Relaxed point defects in SbP3Ga4 (Pmn21)

Each is one defect in a periodic cell, named by the atoms that it adds and removes. Nearby atoms may have rearranged, and its site needn't be the most stable one. Unless it was free, the lattice is the bulk crystal's, which may come from another functional.

One P vacancy (Ga32P23Sb8, charge -3), loosely relaxed in r2SCAN+rVV10:
63
Lattice="7.8913 6.8213 -6.51 7.8913 -6.8213 -6.51 -7.8913 6.8213 -6.51" pbc="T T T"
Ga 7.887 6.12 -16.627
P 5.935 4.507 -16.281
P 9.846 4.51 -16.282
Sb 4.221 7.978 -16.3
Ga 7.893 1.301 -13.879
Ga 2.104 4.431 -13.893
Ga 5.817 4.453 -13.913
Ga 9.969 4.454 -13.913
Ga 2.068 11.305 -13.893
Ga 3.965 7.902 -13.67
Ga 3.93 1.07 -13.646
Ga 11.858 1.072 -13.645
Sb 7.893 5.821 -13.111
P 1.971 2.27 -13.007
P 5.901 2.266 -12.995
P 9.885 2.268 -12.997
P 3.947 5.601 -13.023
Sb 0.003 5.684 -12.982
P 1.989 9.096 -13.036
Sb 0.003 12.53 -12.912
Ga 3.936 5.456 -10.66
Ga 3.909 -1.327 -10.623
Ga 11.875 -1.327 -10.623
Ga 5.961 2.324 -10.62
Ga 9.827 2.324 -10.622
Ga -1.258 2.366 -10.627
Ga 1.274 2.376 -10.64
Ga -1.872 9.174 -10.649
Ga 1.874 9.176 -10.649
Ga 7.893 5.738 -10.482
Ga 7.891 -1.096 -10.399
Ga 0.003 5.787 -10.341
P 5.924 -2.275 -9.75
P 9.86 -2.275 -9.752
Sb 3.672 1.159 -9.793
P 7.895 1.183 -9.756
P 5.93 4.517 -9.758
P 9.857 4.516 -9.758
Sb 3.962 7.897 -9.76
P -1.929 4.528 -9.743
P 1.938 4.531 -9.743
P 0.002 8.062 -9.749
Ga -0.001 1.464 -7.924
Ga 7.893 -5.537 -7.44
Ga 5.793 -2.392 -7.38
Ga 7.893 1.308 -7.381
Ga -2.134 4.417 -7.376
Ga 2.138 4.417 -7.376
Ga 5.827 4.484 -7.382
Ga 3.93 1.079 -7.161
P 5.927 -4.552 -6.492
P 3.95 -1.221 -6.512
P -1.996 2.254 -6.493
P 2 2.254 -6.495
P 5.905 2.274 -6.527
P -3.951 5.611 -6.49
P 3.955 5.612 -6.49
Sb 0.002 5.653 -6.503
Ga -1.862 2.365 -4.155
Ga 1.865 2.365 -4.156
Ga 3.963 -1.371 -4.149
P 0.002 1.208 -3.285
Sb 3.933 1.072 -3.25

One P vacancy (Ga32P23Sb8, charge +1), loosely relaxed in r2SCAN+rVV10:
63
Lattice="7.8913 6.8213 -6.51 7.8913 -6.8213 -6.51 -7.8913 6.8213 -6.51" pbc="T T T"
Ga 7.893 5.52 -16.998
P 5.892 4.521 -16.264
P 9.894 4.521 -16.265
Sb 4.167 7.987 -16.311
Ga 7.893 1.339 -13.9
Ga 5.738 4.44 -13.903
Ga 10.049 4.439 -13.903
Ga 2.079 4.462 -13.886
Ga 2.121 11.287 -13.913
Ga 3.941 7.879 -13.7
Ga 3.932 1.071 -13.647
Ga 11.855 1.071 -13.648
Sb 7.894 5.616 -13.06
P 1.957 2.277 -13.012
P 5.893 2.28 -13.011
P 9.894 2.279 -13.011
P 3.929 5.613 -13.016
Sb 0 5.72 -13.002
P 1.994 9.107 -13.044
Ga 3.96 -1.293 -10.66
Ga 11.826 -1.294 -10.659
Ga 3.917 5.463 -10.66
Ga -1.842 9.161 -10.68
Ga 1.847 9.161 -10.68
Ga -1.397 2.327 -10.645
Ga 1.403 2.326 -10.646
Ga 5.988 2.359 -10.642
Ga 9.801 2.358 -10.642
Ga 7.893 -1.07 -10.394
Ga 7.894 5.745 -10.417
Ga 0.003 5.796 -10.391
Sb 3.73 1.167 -9.802
P 7.894 1.213 -9.769
P -1.91 4.523 -9.774
P 1.916 4.522 -9.774
P 5.924 4.548 -9.77
P 9.864 4.547 -9.771
Sb -3.92 7.926 -9.755
Sb 3.924 7.926 -9.756
P 0.003 8.067 -9.757
P 5.93 -2.254 -9.743
P 9.855 -2.254 -9.742
Ga 7.894 -5.461 -7.467
Ga 5.814 -2.361 -7.377
Ga 7.893 1.326 -7.407
Ga -2.08 4.498 -7.42
Ga 2.084 4.497 -7.42
Ga 5.773 4.465 -7.403
Ga 3.954 1.057 -7.19
Ga 0.001 1.322 -6.954
Sb 7.892 5.722 -6.558
P 5.939 -4.544 -6.502
P 3.966 -1.208 -6.505
P -2.039 2.325 -6.485
P 2.042 2.323 -6.484
P 5.9 2.285 -6.534
P -3.934 5.611 -6.517
P 3.938 5.612 -6.516
Sb 0.003 5.717 -6.494
Ga 3.979 -1.358 -4.149
Ga -1.873 2.382 -4.105
Ga 1.877 2.382 -4.105
P 0.002 1.22 -3.306

One P vacancy (Ga32P23Sb8, charge -1), loosely relaxed in r2SCAN+rVV10:
63
Lattice="7.8913 6.8213 -6.51 7.8913 -6.8213 -6.51 -7.8913 6.8213 -6.51" pbc="T T T"
Ga 7.894 6.081 -16.431
Sb 4.209 8.017 -16.332
P 5.942 4.578 -16.221
P 9.844 4.578 -16.222
Ga 7.894 1.329 -13.877
Ga 2.105 4.448 -13.939
Ga 5.754 4.412 -13.872
Ga 10.034 4.411 -13.873
Ga 2.066 11.321 -13.824
Ga 3.934 1.036 -13.661
Ga 11.853 1.035 -13.662
Ga 3.961 7.893 -13.711
P 1.978 2.283 -13.065
P 5.875 2.243 -12.987
P 9.912 2.243 -12.988
P 3.93 5.615 -13.018
P 1.99 9.104 -13.023
Sb 7.895 5.524 -12.902
Sb 0.001 12.619 -12.783
Ga -1.317 2.431 -10.742
Ga 1.321 2.432 -10.743
Ga 1.837 9.232 -10.651
Ga 3.929 -1.284 -10.632
Ga 11.857 -1.283 -10.631
Ga 5.966 2.362 -10.609
Ga 9.819 2.363 -10.61
Ga 3.925 5.504 -10.646
Ga -1.834 9.231 -10.649
Ga 7.893 -1.069 -10.427
Ga 0.002 5.834 -10.39
Ga 7.893 5.713 -10.33
P 5.932 -2.279 -9.801
P 9.854 -2.279 -9.802
Sb 3.685 1.194 -9.822
P 7.893 1.208 -9.763
P -1.915 4.56 -9.779
P 1.919 4.561 -9.779
Sb 3.941 7.967 -9.783
P 5.912 4.546 -9.696
P 9.875 4.546 -9.696
P 0.003 8.097 -9.742
Ga 0.002 0.96 -7.673
Ga 7.893 -5.506 -7.46
Ga 5.791 -2.373 -7.428
Ga 7.893 1.31 -7.391
Ga -2.081 4.397 -7.422
Ga 2.086 4.398 -7.421
Ga 5.829 4.498 -7.314
Ga 3.934 1.071 -7.202
P 5.917 -4.538 -6.554
P -1.906 2.179 -6.611
P 1.91 2.179 -6.611
P 3.965 -1.207 -6.508
Sb 7.893 -1.136 -6.514
P 5.905 2.282 -6.512
P -3.916 5.57 -6.503
P 3.922 5.57 -6.502
Sb 0.002 5.679 -6.529
Ga -1.828 2.344 -4.22
Ga 1.832 2.343 -4.22
Ga 3.971 -1.321 -4.137
Sb 3.954 1.142 -3.272
P 0.002 1.197 -3.296

One P vacancy (Ga32P23Sb8, charge -2, atomic moments summing to 0.6 μB), loosely relaxed in r2SCAN+rVV10:
63
Lattice="7.8913 6.8213 -6.51 7.8913 -6.8213 -6.51 -7.8913 6.8213 -6.51" pbc="T T T"
Ga 7.894 6.078 -16.54
Sb 4.215 8.002 -16.317
P 5.935 4.54 -16.249
P 9.851 4.539 -16.25
Ga 7.893 1.314 -13.875
Ga 2.105 4.443 -13.917
Ga 5.786 4.43 -13.889
Ga 10.001 4.43 -13.89
Ga 2.068 11.313 -13.857
Ga 3.931 1.053 -13.65
Ga 11.855 1.051 -13.651
Ga 3.968 7.9 -13.69
P 1.973 2.28 -13.036
P 5.887 2.254 -12.989
P 9.899 2.254 -12.989
P 3.94 5.609 -13.02
Sb 0.002 5.686 -13.005
Sb 7.894 5.672 -13
P 1.993 9.1 -13.026
Sb 0.002 12.572 -12.854
Ga -1.294 2.411 -10.697
Ga 1.293 2.409 -10.694
Ga 3.929 5.477 -10.653
Ga 3.923 -1.304 -10.623
Ga 11.863 -1.304 -10.623
Ga 5.966 2.345 -10.613
Ga 9.82 2.345 -10.614
Ga -1.854 9.199 -10.647
Ga 1.86 9.199 -10.647
Ga 7.893 -1.079 -10.41
Ga 7.893 5.722 -10.4
Ga 0.002 5.816 -10.368
P 5.931 -2.277 -9.777
P 9.855 -2.277 -9.777
Sb 3.679 1.181 -9.81
P 7.894 1.197 -9.755
P -1.921 4.55 -9.761
P 1.925 4.549 -9.76
Sb 3.957 7.93 -9.771
P 5.922 4.532 -9.726
P 9.866 4.532 -9.726
P 0.003 8.082 -9.742
Ga 0.004 1.179 -7.826
Ga 7.893 -5.519 -7.451
Ga 5.789 -2.377 -7.408
Ga 7.893 1.312 -7.381
Ga -2.106 4.408 -7.398
Ga 2.11 4.407 -7.397
Ga 5.829 4.49 -7.347
Ga 3.928 1.078 -7.182
P -1.942 2.217 -6.558
P 1.949 2.217 -6.556
P 5.921 -4.54 -6.528
P 3.955 -1.212 -6.509
P 5.902 2.278 -6.516
P -3.933 5.59 -6.493
P 3.938 5.589 -6.493
Sb 0.003 5.668 -6.514
Ga -1.841 2.355 -4.194
Ga 1.845 2.355 -4.192
Ga 3.966 -1.343 -4.142
Sb 3.939 1.11 -3.259
P 0.002 1.202 -3.289

One Sb vacancy (Ga32P24Sb7, charge -3), relaxed in r2SCAN+rVV10:
63
Lattice="7.8913 6.8213 -6.51 7.8913 -6.8213 -6.51 -7.8913 6.8213 -6.51" pbc="T T T"
Ga 7.885 5.726 -16.917
P 5.911 4.522 -16.28
P 9.88 4.533 -16.29
Sb 3.984 7.905 -16.256
Ga 7.903 1.336 -13.96
Ga 10.072 4.448 -13.919
Ga 5.636 4.495 -13.89
Ga 2.147 11.267 -13.916
Ga 11.876 1.029 -13.671
Ga 3.86 1.123 -13.631
Ga 4.033 7.835 -13.613
P 5.899 2.289 -13.052
P 2.07 9.099 -13.054
P 9.911 2.265 -13.042
P 1.974 2.439 -13.049
P 3.729 5.595 -13.048
Sb 7.89 5.633 -13.038
Ga -0.001 5.717 -13.001
Sb 0.018 12.477 -13.024
Ga 11.752 -1.383 -10.658
Ga 3.992 -1.346 -10.683
Ga -1.828 2.338 -10.674
Ga 1.873 2.297 -10.729
Ga 6.092 2.346 -10.679
Ga 9.779 2.334 -10.664
Ga 3.988 5.492 -10.727
Ga -1.814 9.154 -10.661
Ga 1.88 9.177 -10.687
Ga 0.126 5.695 -10.58
Ga 7.98 -1.123 -10.455
Ga 7.929 5.741 -10.418
P 5.975 -2.302 -9.802
Sb 3.985 1.103 -9.766
P 0.024 1.187 -9.767
P 7.932 1.186 -9.808
P -1.89 4.533 -9.809
P 2.03 4.48 -9.776
P 5.968 4.524 -9.778
P 9.899 4.525 -9.787
Sb -3.941 7.944 -9.758
Sb 3.98 7.93 -9.768
P 0.048 7.999 -9.81
P 9.845 -2.294 -9.637
Ga 7.989 -5.516 -7.36
Ga 6.05 -2.396 -7.411
Ga 8.034 1.131 -7.413
Ga 0.056 1.279 -7.402
Ga 2.133 4.428 -7.431
Ga 5.831 4.388 -7.404
Ga -2.055 4.459 -7.444
Ga 4.01 1.036 -7.149
Sb 0.031 5.71 -6.558
P 5.94 -4.595 -6.534
P 4.079 -1.255 -6.538
P 2.039 2.25 -6.525
P 6 2.197 -6.529
P -1.908 2.29 -6.527
P -3.903 5.617 -6.542
P 3.978 5.564 -6.531
Ga 4.006 -1.33 -4.166
Ga -1.79 2.343 -4.153
Ga 1.865 2.441 -4.144
P 0.054 1.195 -3.25

One Sb vacancy (Ga32P24Sb7, charge +1), loosely relaxed in r2SCAN+rVV10:
63
Lattice="7.8913 6.8213 -6.51 7.8913 -6.8213 -6.51 -7.8913 6.8213 -6.51" pbc="T T T"
Ga 7.893 5.729 -16.91
P 5.925 4.523 -16.28
P 9.862 4.522 -16.281
Ga 7.893 1.347 -13.918
Ga 5.708 4.446 -13.919
Ga 10.079 4.446 -13.918
Ga 1.806 4.595 -13.869
Ga 2.08 11.248 -13.928
Ga 3.9 1.106 -13.668
Ga 11.888 1.105 -13.666
Ga 3.978 7.888 -13.672
P 5.887 2.276 -13.026
P 9.9 2.275 -13.026
P 1.923 2.352 -13.027
P 3.828 5.617 -13.029
Sb 7.893 5.677 -13.048
P 1.979 9.027 -13.027
Sb 0.004 12.497 -13.017
Ga -1.813 2.329 -10.676
Ga 1.819 2.33 -10.674
Ga 6.043 2.347 -10.657
Ga 9.746 2.348 -10.658
Ga 3.958 5.516 -10.669
Ga -1.87 9.171 -10.663
Ga 1.878 9.171 -10.665
Ga 3.958 -1.326 -10.647
Ga 11.83 -1.325 -10.648
Ga 7.894 -1.086 -10.476
Ga 7.894 5.737 -10.429
Ga 0.002 5.742 -10.061
P 5.976 -2.263 -9.758
P 9.813 -2.263 -9.761
Sb 3.934 1.128 -9.78
Sb 11.854 1.127 -9.78
P 0.003 1.187 -9.753
P 7.895 1.171 -9.788
P -1.977 4.513 -9.791
P 1.982 4.514 -9.789
P 5.936 4.527 -9.785
P 9.852 4.527 -9.786
Sb 3.97 7.95 -9.763
P 0.004 8.056 -9.798
Ga 7.894 -5.525 -7.405
Ga 6.086 -2.229 -7.359
Ga 0.004 1.321 -7.392
Ga 7.896 1.282 -7.437
Ga 5.822 4.424 -7.416
Ga -2.115 4.47 -7.396
Ga 2.124 4.47 -7.393
Ga 3.922 1.068 -7.162
Sb 0.004 5.711 -6.56
P 5.973 -4.47 -6.519
P 4.07 -1.204 -6.519
P 5.92 2.204 -6.515
P -1.975 2.29 -6.502
P 1.984 2.29 -6.501
P -3.982 5.606 -6.514
P 3.992 5.605 -6.513
Ga 3.938 -1.305 -4.159
Ga -1.817 2.368 -4.131
Ga 1.823 2.368 -4.131
Sb 3.928 1.131 -3.255
P 0.003 1.186 -3.258

One Sb vacancy (Ga32P24Sb7, charge -1), loosely relaxed in r2SCAN+rVV10:
63
Lattice="7.8913 6.8213 -6.51 7.8913 -6.8213 -6.51 -7.8913 6.8213 -6.51" pbc="T T T"
Ga 7.895 5.742 -16.884
Sb 3.974 7.975 -16.276
P 5.899 4.571 -16.239
P 9.891 4.569 -16.238
Ga 7.893 1.378 -13.911
Ga 5.637 4.45 -13.866
Ga 1.491 4.476 -13.922
Ga 10.153 4.451 -13.865
Ga 2.098 11.23 -13.918
Ga 3.926 1.076 -13.654
Ga 11.864 1.077 -13.656
Ga 3.945 7.864 -13.649
P 3.68 5.581 -13.055
P 1.933 2.287 -13.031
P 5.891 2.274 -12.959
P 9.898 2.274 -12.961
Sb 7.895 5.663 -13.039
P 1.991 9.052 -12.977
Sb 0.002 12.445 -12.998
Ga 0.002 6.051 -10.881
Ga -1.812 2.394 -10.678
Ga 1.821 2.395 -10.676
Ga 3.917 5.487 -10.693
Ga 3.977 -1.307 -10.647
Ga 11.813 -1.307 -10.648
Ga 6.092 2.311 -10.56
Ga 9.695 2.312 -10.562
Ga -1.875 9.229 -10.617
Ga 1.882 9.227 -10.617
Ga 7.895 -1.066 -10.488
Ga 7.894 5.744 -10.42
P -1.869 4.617 -9.897
P 1.874 4.619 -9.896
P 5.978 -2.274 -9.786
P 9.811 -2.275 -9.786
P 0.005 1.21 -9.765
Sb 3.923 1.152 -9.763
P 5.928 4.534 -9.778
P 9.86 4.534 -9.778
Sb 3.97 7.94 -9.763
P 0.003 8.157 -9.743
P 7.895 1.103 -9.544
Ga -2.068 4.494 -7.496
Ga 2.073 4.495 -7.495
Ga 7.895 -5.59 -7.387
Ga 6.411 -2.346 -7.412
Ga 0.002 1.304 -7.402
Ga 5.798 4.408 -7.408
Ga 3.95 1.044 -7.137
Ga 7.894 0.958 -6.961
Sb 0.003 5.74 -6.569
P 5.966 -4.535 -6.522
P 4.217 -1.239 -6.543
P 5.905 2.229 -6.466
P -1.981 2.298 -6.543
P 1.985 2.297 -6.542
P -3.942 5.587 -6.526
P 3.949 5.589 -6.526
Ga 3.98 -1.334 -4.183
Ga -1.828 2.372 -4.16
Ga 1.836 2.371 -4.159
Sb 3.93 1.118 -3.25
P 0.004 1.199 -3.261

One Sb vacancy (Ga32P24Sb7, charge -2, atomic moments summing to 0.6 μB), loosely relaxed in r2SCAN+rVV10:
63
Lattice="7.8913 6.8213 -6.51 7.8913 -6.8213 -6.51 -7.8913 6.8213 -6.51" pbc="T T T"
Ga 7.892 5.725 -16.914
P 5.923 4.511 -16.28
P 9.878 4.521 -16.291
Sb 3.99 7.899 -16.275
Ga 7.906 1.316 -13.957
Ga 10.063 4.445 -13.919
Ga 5.62 4.476 -13.9
Ga 2.13 11.268 -13.928
Ga 11.88 1.034 -13.681
Ga 3.865 1.157 -13.66
Ga 3.992 7.83 -13.634
Sb 7.873 5.66 -13.052
P 5.911 2.281 -13.049
P 9.915 2.257 -13.04
P 1.959 2.481 -13.043
Ga 0.134 5.643 -13.018
P 3.691 5.558 -13.043
P 2.04 9.085 -13.042
Sb 0.034 12.512 -13.028
Ga 3.987 -1.347 -10.68
Ga -1.821 2.339 -10.666
Ga 1.873 2.319 -10.71
Ga 6.095 2.338 -10.678
Ga 9.784 2.324 -10.662
Ga 3.985 5.471 -10.714
Ga -1.8 9.141 -10.656
Ga 1.876 9.158 -10.674
Ga 11.76 -1.401 -10.639
Ga 0.145 5.678 -10.577
Ga 7.989 -1.135 -10.445
Ga 7.937 5.736 -10.429
P 5.972 -2.304 -9.807
Sb 3.983 1.101 -9.784
P 0.03 1.19 -9.768
P 7.932 1.178 -9.808
P -1.881 4.534 -9.807
P 5.976 4.521 -9.78
P 9.901 4.52 -9.795
Sb 3.985 7.917 -9.783
P 0.049 7.973 -9.807
P 2.037 4.484 -9.75
P 9.848 -2.3 -9.592
Ga 7.969 -5.468 -7.387
Ga 6.028 -2.358 -7.432
Ga 8.014 1.14 -7.433
Ga 0.043 1.312 -7.399
Ga 2.14 4.435 -7.415
Ga 5.839 4.411 -7.406
Ga -2.075 4.474 -7.44
Ga 4.001 1.061 -7.159
P 5.945 -4.561 -6.526
P 4.076 -1.232 -6.536
P 6.016 2.197 -6.527
P -1.945 2.287 -6.528
P 2.035 2.263 -6.506
P -3.932 5.633 -6.54
P 3.986 5.564 -6.511
Sb 0.038 5.689 -6.549
Ga 4.015 -1.336 -4.161
Ga -1.794 2.335 -4.154
Ga 1.869 2.438 -4.128
Sb 3.959 1.116 -3.271
P 0.049 1.19 -3.258

One Ga vacancy (Ga31P24Sb8, charge -3), relaxed in r2SCAN+rVV10:
63
Lattice="7.8913 6.8213 -6.51 7.8913 -6.8213 -6.51 -7.8913 6.8213 -6.51" pbc="T T T"
Ga 7.893 5.781 -16.887
P 5.913 4.565 -16.28
P 9.873 4.566 -16.279
Sb 3.946 7.934 -16.264
Ga 7.893 1.343 -14.036
Ga 1.978 4.541 -13.87
Ga 5.763 4.462 -13.911
Ga 10.023 4.46 -13.911
Ga 2.11 11.261 -13.905
Ga 3.928 1.085 -13.67
Ga 11.859 1.084 -13.67
Ga 3.94 7.89 -13.636
P 1.99 2.315 -13.009
P 5.909 2.279 -13.026
P 9.878 2.278 -13.026
P 3.929 5.603 -13.011
Sb 7.893 5.694 -13.021
P 1.97 9.095 -13.007
Sb 0.003 12.514 -13.002
Sb 0.002 5.695 -12.628
Ga 3.98 -1.323 -10.655
Ga 11.805 -1.322 -10.655
Ga 6.055 2.354 -10.65
Ga 9.731 2.352 -10.65
Ga -1.875 2.441 -10.619
Ga 1.879 2.442 -10.619
Ga 3.919 5.433 -10.625
Ga -1.762 9.184 -10.615
Ga 1.765 9.184 -10.614
Ga 7.893 -1.075 -10.477
Ga 7.893 5.751 -10.395
P 5.96 -2.287 -9.758
P 9.827 -2.286 -9.758
Sb 3.95 1.112 -9.754
P 7.893 1.189 -9.763
P 0.002 1.253 -9.778
P 5.954 4.542 -9.763
P 9.831 4.54 -9.764
P -1.912 4.611 -9.821
P 1.915 4.611 -9.821
Sb -3.917 7.933 -9.778
P 0.002 7.929 -9.845
Sb 3.922 7.933 -9.778
Ga 2.131 4.449 -7.507
Ga -2.127 4.452 -7.505
Ga 7.893 -5.478 -7.369
Ga 5.918 -2.28 -7.361
Ga 7.892 1.168 -7.362
Ga 0.002 1.336 -7.409
Ga 5.787 4.441 -7.394
Ga 3.954 1.067 -7.127
Sb 0.003 5.697 -6.587
P 5.905 -4.505 -6.5
P 3.967 -1.22 -6.501
P -1.986 2.293 -6.506
P 1.99 2.292 -6.506
P 5.923 2.274 -6.497
P -3.939 5.613 -6.514
P 3.943 5.612 -6.514
Ga 3.974 -1.389 -4.115
Ga -1.857 2.353 -4.131
Ga 1.862 2.354 -4.13
P 0.003 1.212 -3.24

One Ga vacancy (Ga31P24Sb8, charge -2, atomic moments summing to 0.6 μB), relaxed in r2SCAN+rVV10:
63
Lattice="7.8913 6.8213 -6.51 7.8913 -6.8213 -6.51 -7.8913 6.8213 -6.51" pbc="T T T"
Ga 7.893 5.764 -16.888
P 5.913 4.559 -16.279
P 9.873 4.56 -16.279
Sb 3.937 7.941 -16.262
Ga 7.894 1.358 -14.042
Ga 1.971 4.531 -13.872
Ga 5.76 4.455 -13.912
Ga 10.026 4.455 -13.912
Ga 2.109 11.256 -13.906
Ga 3.932 1.082 -13.671
Ga 11.854 1.081 -13.671
Ga 3.938 7.894 -13.637
P 1.987 2.309 -13.02
P 5.907 2.278 -13.027
P 9.88 2.279 -13.027
P 3.921 5.609 -13.02
Sb 7.893 5.684 -13.02
P 1.968 9.094 -13.007
Sb 0.002 12.509 -13.001
Sb -0.001 5.689 -12.602
Ga 3.975 -1.32 -10.654
Ga 11.812 -1.319 -10.652
Ga 6.058 2.37 -10.657
Ga 9.728 2.369 -10.657
Ga -1.86 2.41 -10.644
Ga 1.864 2.411 -10.642
Ga 3.922 5.477 -10.645
Ga -1.755 9.185 -10.621
Ga 1.759 9.186 -10.62
Ga 7.892 -1.057 -10.467
Ga 7.893 5.766 -10.403
P 5.963 -2.273 -9.758
P 9.822 -2.272 -9.756
Sb 3.958 1.119 -9.754
P 0.002 1.229 -9.77
P 7.893 1.205 -9.752
P 9.843 4.549 -9.763
P -1.953 4.556 -9.8
P 1.956 4.556 -9.797
P 5.944 4.551 -9.763
P 0.002 7.913 -9.847
Sb -3.916 7.951 -9.777
Sb 3.919 7.952 -9.777
Ga -2.114 4.446 -7.475
Ga 2.123 4.442 -7.474
Ga 7.893 -5.492 -7.377
Ga 5.923 -2.289 -7.365
Ga 7.891 1.161 -7.353
Ga 0.002 1.319 -7.401
Ga 5.787 4.436 -7.396
Ga 3.956 1.072 -7.129
Sb 0.004 5.719 -6.582
P 5.907 -4.512 -6.512
P 3.973 -1.211 -6.511
P -1.984 2.288 -6.504
P 1.988 2.286 -6.502
P 5.925 2.274 -6.498
P -3.939 5.612 -6.516
P 3.944 5.612 -6.514
Ga 3.972 -1.344 -4.136
Ga -1.854 2.369 -4.131
Ga 1.858 2.371 -4.129
P 0.003 1.221 -3.243

One interstitial P atom (Ga32P25Sb8, charge +1), loosely relaxed in r2SCAN+rVV10:
65
Lattice="7.8913 6.8213 -6.51 7.8913 -6.8213 -6.51 -7.8913 6.8213 -6.51" pbc="T T T"
Ga 7.921 5.686 -16.924
P 5.94 4.529 -16.276
P 9.864 4.49 -16.269
Sb 3.929 7.938 -16.254
Ga 8.087 1.306 -13.952
Ga 5.798 4.411 -13.92
Ga 10.016 4.442 -13.909
Ga 1.99 4.681 -13.919
Ga 2.149 11.249 -13.949
Ga 11.857 1.065 -13.672
Ga 3.957 7.865 -13.652
Ga 4.378 0.82 -13.642
P 6.182 2.263 -13.042
P 9.974 2.28 -13.013
P 3.951 5.577 -13.026
Sb 7.901 5.633 -13.008
P 2.004 9.098 -13.027
Sb 0.053 12.477 -13.022
P 1.379 2.665 -12.826
P 3.414 2.339 -12.171
Ga 3.963 -1.439 -10.668
Ga -1.875 2.33 -10.652
Ga 6.134 2.33 -10.669
Ga 9.743 2.346 -10.66
Ga 3.966 5.44 -10.678
Ga -1.861 9.183 -10.652
Ga 1.855 9.153 -10.673
Ga 11.851 -1.319 -10.631
Ga 1.457 2.565 -10.483
Ga 7.895 -1.078 -10.401
Ga 7.893 5.71 -10.404
Ga -0.005 5.78 -10.394
Sb 3.921 1.066 -9.916
P 9.848 -2.279 -9.757
P -1.934 4.516 -9.78
P 5.937 4.501 -9.762
P 9.867 4.526 -9.788
Sb 3.945 7.903 -9.774
P 0.006 8.045 -9.783
P 5.961 -2.304 -9.743
P -0.094 1.115 -9.668
P 7.927 1.192 -9.74
P 1.964 4.641 -9.657
Sb -3.937 7.928 -9.693
Ga 7.782 -5.585 -7.421
Ga 5.812 -2.369 -7.385
Ga 7.868 1.426 -7.397
Ga -2.017 4.347 -7.417
Ga 5.781 4.489 -7.396
Ga 0.009 1.256 -7.311
Ga 2.121 4.483 -7.301
Ga 3.918 1.113 -7.123
P 5.878 -4.552 -6.502
P 3.958 -1.199 -6.545
Sb 7.808 -0.966 -6.495
P -1.96 2.215 -6.479
P 1.981 2.287 -6.458
P 5.871 2.336 -6.519
P -3.855 5.44 -6.507
P 3.97 5.633 -6.477
Sb 0.009 5.698 -6.497
Ga 3.962 -1.325 -4.16
Ga -1.85 2.338 -4.125
Ga 1.839 2.344 -4.071
P -0.014 1.171 -3.254

One interstitial P atom (Ga32P25Sb8, charge +3), loosely relaxed in r2SCAN+rVV10:
65
Lattice="7.8913 6.8213 -6.51 7.8913 -6.8213 -6.51 -7.8913 6.8213 -6.51" pbc="T T T"
Ga 7.852 5.728 -16.873
P 5.916 4.521 -16.252
P 9.863 4.542 -16.279
Ga 2.11 11.194 -13.951
Ga 7.921 1.334 -13.925
Ga 5.807 4.493 -13.904
Ga 9.984 4.457 -13.899
Ga 2.118 4.565 -13.947
Ga 4.146 1.16 -13.772
Ga 11.815 1.071 -13.662
Ga 3.91 7.865 -13.673
P 1.925 2.189 -12.95
P 5.988 2.339 -13
P 9.877 2.28 -13.017
P 3.959 5.597 -12.997
Sb -0.013 5.664 -12.986
Sb 7.896 5.715 -13.011
P 1.974 9.067 -13
P 2.209 0.112 -12.026
Ga 9.727 2.344 -10.658
Ga 6.075 2.363 -10.653
Ga -1.855 9.186 -10.655
Ga 11.861 -1.32 -10.64
Ga -1.864 2.351 -10.638
Ga 3.955 5.523 -10.644
Ga 1.837 9.178 -10.645
Ga 4.067 -1.428 -10.525
Ga 1.77 2.5 -10.544
Ga 7.914 -1.066 -10.376
Ga 7.896 5.74 -10.402
Ga -0.008 5.793 -10.385
P 9.874 -2.283 -9.774
Sb 3.937 1.129 -9.809
Sb 11.823 1.119 -9.758
P 7.889 1.201 -9.754
P -1.952 4.545 -9.779
P 5.931 4.535 -9.78
P 9.845 4.525 -9.781
Sb 3.934 7.955 -9.755
P -0.017 8.055 -9.766
P 6.031 -2.336 -9.707
P -0.018 1.211 -9.746
P 1.963 4.639 -9.708
Ga -1.971 4.373 -7.454
Ga 5.679 4.38 -7.46
Ga 7.766 -5.483 -7.435
Ga 5.78 -2.38 -7.362
Ga -0.027 1.337 -7.379
Ga 7.891 1.298 -7.404
Ga 2.108 4.476 -7.358
Ga 3.881 1.053 -7.122
P 5.847 -4.541 -6.479
P 3.938 -1.218 -6.514
P 5.886 2.241 -6.526
P -2.045 2.259 -6.488
P 1.956 2.298 -6.501
P 3.961 5.622 -6.486
Sb -0.009 5.724 -6.476
Sb 7.856 5.679 -6.493
P -4 5.686 -6.415
Ga 3.933 -1.355 -4.149
Ga -1.856 2.331 -4.131
Ga 1.804 2.364 -4.134
Sb 3.918 1.109 -3.315
P -0.016 1.188 -3.265
